Relaxed structures from a DFT study of Mg on Ga's site at the perfect screw dislocation in GaAs (F-43m)

They can include metastable forms and reference structures, such as a clean host or a free molecule. Learned potentials proposed many of the starting structures, and made any amorphous part.

The defect in the dipole's cell (As288Ga287Mg, charge -1), relaxed in r2SCAN:
576
Lattice="21.2493 -19.6576 2.0034 20.655 19.6576 -2.0062 0 0 16.0337" pbc="T T T"
Ga 30.106 10.235 -0.967
As 27.774 9.472 -0.751
Ga 13.841 6.892 -0.677
As 13.844 9.343 -0.746
As 25.466 6.182 -0.56
Ga 16.157 10.179 -0.596
Ga 23.125 10.26 -0.564
As 16.154 12.633 -0.557
Ga 25.429 13.56 -0.589
As 18.513 6.122 -0.504
Ga 20.824 6.963 -0.485
As 20.812 9.419 -0.526
As 23.115 12.717 -0.502
Ga 18.461 13.474 -0.469
Ga 18.544 3.669 -0.361
As 18.442 15.928 -0.319
Ga 20.738 16.782 -0.29
Ga 40.718 0.396 0.037
As 20.659 19.232 -0.023
Ga 5.788 0.486 0.113
Ga 14.121 -2.954 0.378
Ga 27.947 -2.843 0.432
Ga 30.008 0.525 0.361
As 5.688 2.925 0.383
Ga 35.972 3.601 0.444
As 33.667 2.725 0.621
Ga 8.004 3.702 0.616
As 11.852 -3.88 0.692
As 8.01 6.167 0.727
As 30.402 -6.949 0.816
Ga 11.81 -6.296 0.773
Ga 31.286 6.955 0.912
As 10.338 9.41 0.971
As 31.29 9.414 0.987
As 9.459 -6.967 1.122
Ga 10.33 6.951 1.056
Ga 32.724 -6.15 1.163
As 28.939 6.259 1.218
Ga 12.668 10.19 1.208
As 32.674 -3.717 1.253
As 12.728 2.786 1.327
Ga 28.949 3.836 1.289
Ga 26.616 10.282 1.297
As 15.02 6.089 1.372
As 17.326 9.378 1.427
As 24.297 9.454 1.424
As 26.616 12.744 1.367
Ga 14.975 13.456 1.432
Ga 7.04 -2.765 1.53
Ga 15.033 3.633 1.518
As 21.994 6.153 1.527
Ga 17.335 6.923 1.476
Ga 24.305 6.997 1.452
Ga 19.638 10.217 1.478
As 19.626 12.672 1.53
Ga 21.934 13.514 1.526
As 4.74 -3.638 1.589
Ga 34.982 -2.964 1.578
As 26.663 2.906 1.578
As 10.711 -0.566 1.658
As 19.714 2.849 1.68
Ga 22.017 3.697 1.667
As 21.901 15.967 1.685
As 34.852 -0.506 1.949
Ga 12.945 0.371 1.915
Ga 26.611 0.436 1.895
As 17.503 -0.454 2.02
As 24.341 -0.399 1.977
Ga 2.28 0.439 2.008
Ga 19.798 0.401 1.966
Ga 37.181 0.356 2.027
As 6.956 -0.33 2.096
As 20.003 -16.811 2.299
Ga 22.304 -15.957 2.31
As 22.186 -3.694 2.276
Ga 17.568 -2.905 2.269
Ga 24.49 -2.843 2.305
As 22.279 -13.504 2.444
As 19.917 -6.991 2.436
Ga 22.227 -6.147 2.436
As 15.267 -3.752 2.4
As 37.161 2.806 2.398
Ga 4.534 3.735 2.405
Ga 17.621 -12.748 2.495
Ga 24.59 -12.666 2.513
As 17.616 -10.288 2.543
As 24.583 -10.212 2.539
Ga 19.929 -9.447 2.489
Ga 15.278 -6.205 2.537
As 29.164 -3.629 2.475
As 15.306 -13.589 2.598
As 26.888 -6.923 2.584
Ga 10.611 -2.911 2.611
Ga 26.895 -9.368 2.668
Ga 29.2 -6.067 2.729
As 9.176 3.016 2.718
Ga 12.964 -9.476 2.762
As 12.967 -7.026 2.774
Ga 32.478 3.638 2.761
As 32.477 6.106 2.844
Ga 30.05 0.635 2.994
Ga 30.111 10.249 3.044
Ga 9.075 0.612 3.066
As 11.524 6.113 3.13
As 33.914 -7.022 3.196
Ga 8.288 -6.098 3.191
Ga 11.525 3.647 3.225
As 30.119 3.046 3.257
Ga 13.844 6.921 3.332
Ga 27.783 7.009 3.281
As 13.834 9.379 3.264
As 27.783 9.466 3.274
As 8.314 -3.627 3.364
Mg 31.488 -2.874 3.368
Ga 16.153 10.192 3.413
Ga 23.123 10.252 3.445
As 16.145 12.647 3.45
Ga 25.426 13.55 3.411
As 18.507 6.11 3.503
As 25.469 6.186 3.451
Ga 20.819 6.955 3.521
As 20.81 9.411 3.48
As 23.114 12.708 3.503
Ga 18.454 13.485 3.542
As 36.213 -3.749 3.574
As 16.22 2.808 3.582
Ga 18.532 3.655 3.648
Ga 25.494 3.73 3.568
Ga 38.51 -2.91 3.699
Ga 3.543 -2.832 3.652
As 23.189 2.886 3.689
As 18.426 15.94 3.691
Ga 20.725 16.79 3.722
As 27.903 -0.329 3.875
As 38.447 -0.457 3.961
As 3.386 -0.393 3.994
As 20.961 -0.425 3.994
Ga 16.265 0.37 3.963
Ga 23.242 0.435 3.965
Ga 40.738 0.4 4.008
As 20.634 19.24 4
As 13.936 -0.482 4.066
Ga 5.652 0.443 4.077
Ga 33.86 0.379 4.114
As 23.481 -16.769 4.289
Ga 18.817 -16.006 4.334
As 18.733 -3.728 4.287
Ga 21.033 -2.875 4.254
Ga 18.759 -6.181 4.435
As 25.673 -3.64 4.377
Ga 14.076 -2.926 4.386
Ga 27.982 -2.783 4.365
As 5.71 2.911 4.393
As 18.797 -13.547 4.477
As 25.764 -13.469 4.523
Ga 21.109 -12.701 4.457
As 21.101 -10.243 4.495
Ga 23.416 -9.4 4.527
As 16.451 -7.021 4.526
As 23.406 -6.944 4.465
Ga 25.723 -6.098 4.546
As 31.643 -0.502 4.469
Ga 35.99 3.647 4.466
Ga 14.144 -12.76 4.648
Ga 16.456 -9.476 4.564
Ga 28.079 -12.642 4.692
As 14.144 -10.308 4.715
As 28.082 -10.19 4.693
As 11.743 -3.661 4.678
As 33.695 2.806 4.663
Ga 7.998 3.839 4.676
As 7.989 6.26 4.75
As 30.423 -6.929 4.81
Ga 11.758 -6.146 4.774
Ga 30.408 -9.385 4.915
Ga 31.284 6.939 4.915
As 10.341 9.425 4.977
As 31.287 9.402 4.99
As 9.45 -6.944 5.139
Ga 10.334 6.968 5.059
Ga 32.788 -6.253 5.213
As 28.961 6.168 5.248
As 32.879 -3.857 5.305
Ga 12.673 10.18 5.256
Ga 26.604 10.29 5.303
As 12.721 2.736 5.364
Ga 28.959 3.702 5.368
As 15.015 6.071 5.375
As 17.327 9.373 5.429
As 24.293 9.448 5.433
As 26.6 12.742 5.378
Ga 7.059 -2.807 5.503
Ga 15.03 3.608 5.533
As 21.989 6.154 5.534
Ga 17.33 6.915 5.483
Ga 24.3 6.991 5.463
Ga 19.64 10.215 5.484
As 19.632 12.673 5.532
Ga 14.986 13.444 5.459
Ga 21.942 13.519 5.531
As 4.746 -3.654 5.587
Ga 35.102 -2.971 5.637
As 26.644 2.921 5.592
Ga 9.039 0.559 5.671
As 19.713 2.848 5.684
Ga 22.017 3.7 5.669
As 21.913 15.975 5.685
Ga 19.781 0.399 5.942
Ga 26.747 0.477 5.861
As 17.498 -0.463 5.966
As 35.141 -0.507 5.963
As 6.832 -0.387 6.026
As 24.438 -0.381 5.985
Ga 37.373 0.378 6.035
Ga 12.85 0.331 6.129
Ga 2.273 0.44 6.053
As 20.006 -16.809 6.301
Ga 22.307 -15.959 6.312
As 22.202 -3.682 6.295
Ga 17.559 -2.91 6.263
Ga 24.506 -2.826 6.329
As 22.288 -13.503 6.449
Ga 22.238 -6.137 6.448
As 15.259 -3.761 6.38
As 37.198 2.817 6.399
Ga 4.53 3.733 6.387
Ga 17.633 -12.728 6.507
Ga 24.599 -12.659 6.521
As 24.592 -10.204 6.546
Ga 19.937 -9.435 6.501
As 19.926 -6.98 6.45
Ga 15.275 -6.214 6.532
As 29.249 -3.634 6.538
As 15.321 -13.556 6.618
As 17.625 -10.272 6.557
As 26.908 -6.918 6.589
As 9.17 2.873 6.649
Ga 12.959 -9.481 6.736
Ga 26.912 -9.375 6.668
As 12.957 -7.026 6.721
Ga 29.234 -6.09 6.747
Ga 10.607 -3.013 6.824
Ga 32.441 3.642 6.795
As 32.46 6.109 6.861
As 31.66 -0.569 6.988
Ga 30.106 10.234 7.05
As 10.695 -0.588 7.081
As 11.509 6.105 7.13
Ga 8.267 -6.106 7.212
Ga 31.608 -3.016 7.152
Ga 11.479 3.644 7.199
As 33.923 -7.036 7.272
As 30.129 2.871 7.349
Ga 13.844 6.883 7.34
Ga 27.773 7.022 7.259
As 13.851 9.332 7.271
As 27.775 9.469 7.268
As 8.27 -3.648 7.403
Ga 16.162 10.174 7.423
Ga 25.43 13.559 7.427
As 18.514 6.121 7.512
As 25.467 6.18 7.458
Ga 20.825 6.962 7.531
As 20.814 9.418 7.49
Ga 23.126 10.26 7.452
As 16.162 12.627 7.462
As 23.116 12.717 7.513
Ga 18.468 13.472 7.55
As 36.253 -3.762 7.637
As 16.244 2.813 7.597
Ga 25.488 3.723 7.605
Ga 38.535 -2.908 7.739
Ga 3.56 -2.824 7.652
As 23.179 2.887 7.695
Ga 18.543 3.669 7.655
As 18.457 15.926 7.707
Ga 20.749 16.784 7.731
Ga 33.819 0.336 7.894
Ga 23.23 0.435 7.939
As 38.455 -0.459 8.032
As 3.485 -0.38 8.006
As 20.932 -0.42 7.987
As 27.791 -0.385 7.966
Ga 16.428 0.378 7.966
As 20.664 19.233 7.995
As 14.186 -0.504 8.053
Ga 40.731 0.403 8.051
Ga 5.787 0.486 8.129
As 23.474 -16.766 8.301
Ga 18.838 -15.987 8.344
As 18.718 -3.721 8.293
Ga 21.02 -2.87 8.259
Ga 18.75 -6.176 8.443
As 25.707 -3.653 8.383
Ga 14.118 -2.954 8.394
Ga 28.031 -2.812 8.447
Ga 29.993 0.562 8.364
As 5.688 2.925 8.4
As 18.811 -13.534 8.484
As 25.766 -13.469 8.535
Ga 21.12 -12.694 8.463
As 21.11 -10.239 8.502
Ga 23.424 -9.399 8.536
As 16.438 -7.013 8.536
As 23.414 -6.945 8.474
Ga 35.983 3.613 8.46
Ga 16.446 -9.471 8.575
Ga 25.732 -6.106 8.554
As 33.678 2.745 8.64
Ga 8.003 3.7 8.632
Ga 14.131 -12.745 8.661
Ga 28.073 -12.624 8.736
As 14.124 -10.281 8.725
As 28.08 -10.175 8.72
As 11.85 -3.881 8.708
As 8.01 6.165 8.743
As 30.409 -6.936 8.832
Ga 11.809 -6.296 8.79
Ga 30.415 -9.399 8.933
Ga 31.287 6.956 8.931
As 10.338 9.403 8.988
As 31.29 9.414 9.005
As 9.458 -6.967 9.139
Ga 10.332 6.944 9.072
Ga 32.721 -6.142 9.21
As 28.941 6.255 9.242
Ga 12.672 10.17 9.221
As 32.705 -3.658 9.316
As 12.727 2.784 9.343
Ga 28.957 3.832 9.323
Ga 26.616 10.281 9.315
As 15.023 6.082 9.388
As 17.33 9.373 9.444
As 24.298 9.453 9.441
As 26.616 12.743 9.384
Ga 14.985 13.445 9.449
Ga 7.04 -2.765 9.546
Ga 15.034 3.627 9.535
As 21.993 6.154 9.544
Ga 17.336 6.918 9.493
Ga 24.305 6.996 9.47
Ga 19.641 10.214 9.495
As 19.631 12.668 9.547
Ga 21.938 13.513 9.543
As 4.74 -3.638 9.604
Ga 35.037 -2.931 9.614
As 26.667 2.903 9.599
As 10.71 -0.567 9.675
As 19.713 2.849 9.697
Ga 22.017 3.698 9.683
As 21.908 15.966 9.705
Ga 12.944 0.37 9.931
Ga 26.61 0.431 9.918
As 17.502 -0.454 10.036
As 34.896 -0.484 9.951
As 24.339 -0.398 9.996
Ga 2.283 0.44 10.025
Ga 19.797 0.402 9.983
Ga 37.218 0.371 10.039
As 6.955 -0.331 10.113
As 20.01 -16.804 10.316
Ga 22.311 -15.951 10.327
As 22.197 -3.691 10.292
Ga 17.563 -2.905 10.284
Ga 24.505 -2.84 10.324
As 15.263 -3.752 10.416
As 37.17 2.814 10.415
Ga 4.534 3.733 10.422
As 22.286 -13.497 10.46
Ga 17.626 -12.742 10.511
Ga 24.597 -12.658 10.53
Ga 19.933 -9.443 10.505
As 19.921 -6.988 10.452
Ga 22.233 -6.144 10.451
As 15.311 -13.58 10.615
As 17.62 -10.283 10.56
As 24.596 -10.2 10.556
As 26.914 -6.9 10.607
Ga 15.276 -6.205 10.553
As 29.268 -3.62 10.601
Ga 10.61 -2.912 10.628
Ga 26.91 -9.354 10.685
As 9.175 3.014 10.734
Ga 12.964 -9.476 10.78
As 12.966 -7.026 10.791
Ga 29.248 -6.09 10.78
Ga 32.477 3.637 10.776
Ga 30.02 0.611 10.945
As 32.475 6.104 10.863
Ga 9.074 0.61 11.083
As 11.524 6.108 11.146
Ga 30.11 10.249 11.061
As 33.925 -7.04 11.209
Ga 8.288 -6.098 11.208
Ga 11.524 3.643 11.241
As 30.128 3.017 11.289
Ga 13.846 6.91 11.347
Ga 27.782 7.009 11.301
As 13.839 9.366 11.275
As 27.783 9.466 11.292
As 8.314 -3.627 11.38
Ga 31.569 -2.91 11.367
Ga 16.156 10.186 11.429
Ga 25.427 13.551 11.429
As 18.507 6.109 11.521
As 25.468 6.185 11.468
Ga 20.819 6.955 11.538
As 20.811 9.41 11.498
Ga 23.123 10.252 11.462
As 16.15 12.64 11.467
As 23.115 12.708 11.52
As 36.228 -3.758 11.598
As 16.219 2.808 11.6
Ga 25.493 3.729 11.586
Ga 18.458 13.48 11.557
Ga 38.525 -2.91 11.722
Ga 3.548 -2.832 11.67
As 23.187 2.886 11.705
Ga 18.531 3.654 11.666
As 18.433 15.935 11.71
Ga 20.729 16.789 11.74
As 27.903 -0.336 11.903
As 38.456 -0.458 11.979
As 3.385 -0.393 12.013
As 20.959 -0.424 12.01
Ga 16.264 0.37 11.98
Ga 23.24 0.436 11.984
Ga 40.746 0.399 12.028
As 20.632 19.237 12.022
As 13.935 -0.482 12.083
Ga 5.652 0.442 12.094
Ga 33.892 0.361 12.098
As 23.481 -16.769 12.306
As 18.728 -3.728 12.299
Ga 21.027 -2.875 12.262
As 31.656 -0.57 12.349
Ga 18.825 -16 12.352
Ga 18.757 -6.182 12.45
As 25.69 -3.638 12.39
Ga 14.075 -2.926 12.402
As 5.709 2.909 12.41
As 18.801 -13.543 12.494
As 25.762 -13.472 12.541
Ga 21.112 -12.698 12.474
As 21.104 -10.241 12.511
Ga 23.419 -9.399 12.544
As 16.449 -7.022 12.542
As 23.409 -6.942 12.48
Ga 28.002 -2.778 12.452
Ga 35.98 3.627 12.484
Ga 16.455 -9.477 12.581
Ga 25.726 -6.097 12.566
Ga 14.144 -12.763 12.665
Ga 28.076 -12.65 12.709
As 14.143 -10.31 12.732
As 28.077 -10.199 12.712
As 11.742 -3.661 12.695
As 33.677 2.781 12.678
Ga 7.997 3.835 12.693
Ga 11.757 -6.146 12.791
As 7.987 6.255 12.767
Ga 30.405 -9.419 12.941
As 30.413 -6.967 12.851
Ga 31.281 6.937 12.933
As 10.339 9.411 13
As 31.286 9.4 13.007
Ga 10.334 6.958 13.079
As 9.449 -6.944 13.156
Ga 32.769 -6.303 13.206
As 32.805 -3.89 13.267
As 28.96 6.163 13.265
Ga 12.672 10.17 13.257
Ga 26.603 10.292 13.319
As 12.721 2.736 13.383
Ga 28.96 3.694 13.388
As 15.014 6.071 13.395
As 17.326 9.372 13.448
As 26.6 12.744 13.395
Ga 7.061 -2.807 13.521
Ga 17.33 6.914 13.501
Ga 24.299 6.991 13.479
As 24.293 9.449 13.451
Ga 19.639 10.215 13.501
Ga 14.98 13.442 13.469
Ga 21.942 13.518 13.548
As 4.749 -3.654 13.606
Ga 35.072 -2.968 13.618
As 26.642 2.919 13.61
Ga 15.03 3.608 13.552
As 21.988 6.154 13.552
As 19.632 12.671 13.55
Ga 9.04 0.559 13.689
As 19.712 2.848 13.701
Ga 22.016 3.7 13.687
As 21.914 15.974 13.703
Ga 26.75 0.477 13.894
As 17.497 -0.463 13.984
As 35.131 -0.517 13.975
As 6.832 -0.387 14.043
As 24.437 -0.382 14
Ga 19.78 0.398 13.959
Ga 12.85 0.331 14.147
Ga 2.272 0.438 14.072
Ga 37.371 0.366 14.05
As 20.006 -16.81 14.319
Ga 22.307 -15.961 14.33
As 22.186 -3.686 14.299
Ga 17.558 -2.91 14.278
Ga 24.484 -2.829 14.327
As 15.258 -3.761 14.397
As 37.191 2.805 14.417
Ga 4.528 3.73 14.404
As 22.285 -13.506 14.467
Ga 17.626 -12.737 14.523
Ga 24.596 -12.663 14.539
Ga 19.933 -9.441 14.516
As 19.92 -6.985 14.465
Ga 15.274 -6.215 14.548
Ga 22.231 -6.142 14.461
As 15.314 -13.571 14.635
As 17.62 -10.28 14.573
As 24.587 -10.21 14.564
As 26.897 -6.929 14.608
As 29.218 -3.65 14.581
Ga 26.906 -9.384 14.688
As 12.957 -7.027 14.738
As 9.171 2.873 14.667
Ga 12.959 -9.483 14.753
Ga 29.22 -6.106 14.779
Ga 10.608 -3.013 14.842
Ga 32.427 3.633 14.82
As 31.645 -0.62 14.948
As 32.457 6.101 14.877
As 10.696 -0.587 15.098
Ga 8.267 -6.105 15.229
Ga 31.585 -3.059 15.173
Ga 11.48 3.645 15.218
As 11.509 6.105 15.151
As 33.922 -7.049 15.267
Ga 27.771 7.026 15.272
As 8.272 -3.648 15.421
As 30.122 2.846 15.366
As 36.221 -3.765 15.631
As 16.244 2.815 15.616
Ga 25.484 3.725 15.62
Ga 38.513 -2.915 15.741
Ga 3.561 -2.825 15.671
As 23.177 2.885 15.711
Ga 33.791 0.305 15.907
As 3.485 -0.381 16.025
As 20.931 -0.422 16.003
As 27.79 -0.401 15.987
Ga 16.428 0.379 15.984
Ga 23.229 0.433 15.956
As 14.186 -0.503 16.071
As 38.437 -0.467 16.055
As 23.472 -16.769 16.319
As 18.716 -3.723 16.308
Ga 21.018 -2.871 16.272
Ga 18.832 -15.995 16.361
As 25.644 -3.668 16.374
As 18.805 -13.542 16.501
Ga 21.113 -12.701 16.479
As 21.101 -10.247 16.519
As 23.397 -6.956 16.488
Ga 18.748 -6.178 16.459
As 25.762 -13.474 16.552
Ga 16.443 -9.474 16.591
Ga 23.413 -9.408 16.552
As 16.436 -7.017 16.553
Ga 25.709 -6.118 16.569
Ga 14.127 -12.752 16.678
As 14.122 -10.287 16.741
As 28.073 -10.184 16.738
Ga 28.07 -12.63 16.753
Ga 30.406 -9.403 16.95
